Relaxed surfaces of RuZr2Pd2Pb2 (I4/mmm)

Miller indices refer to the conventional cell with roughly a = 3.3 Å, c = 24.9 Å. A slab's termination, or an adsorbate's site, needn't be the most stable one. Unless it was free, the lattice is the bulk crystal's, which may come from another functional.

A (001) slab with CO added as an adsorbate (COPb8Pd8Ru4Zr8), relaxed in r2SCAN with the first 16 atoms held:
30
Lattice="6.6629 0 0 0 6.6629 0 0 0 25.1941" pbc="T T F"
Pb 0 0 6.251
Pb 3.331 0 6.251
Pb 0 3.331 6.251
Pb 3.331 3.331 6.251
Pd 1.666 1.666 8.218
Pd 4.997 1.666 8.218
Pd 1.666 4.997 8.218
Pd 4.997 4.997 8.218
Zr 0 0 9.715
Zr 3.331 0 9.715
Zr 0 3.331 9.715
Zr 3.331 3.331 9.715
Ru 1.666 1.666 11.347
Ru 4.997 1.666 11.347
Ru 1.666 4.997 11.347
Ru 4.997 4.997 11.347
Zr 0 0.001 12.975
Zr 3.331 0 12.976
Zr 0.001 3.331 12.975
Zr 3.331 3.331 12.976
Pd 1.667 1.666 14.48
Pd 4.997 1.666 14.466
Pd 1.667 4.997 14.465
Pd 4.997 4.997 14.467
Pb 0 -0.001 16.445
Pb 0 3.333 16.445
Pb 3.332 0 16.453
Pb 3.331 3.331 16.454
C 1.148 1.677 19.675
O 0.362 1.696 20.483
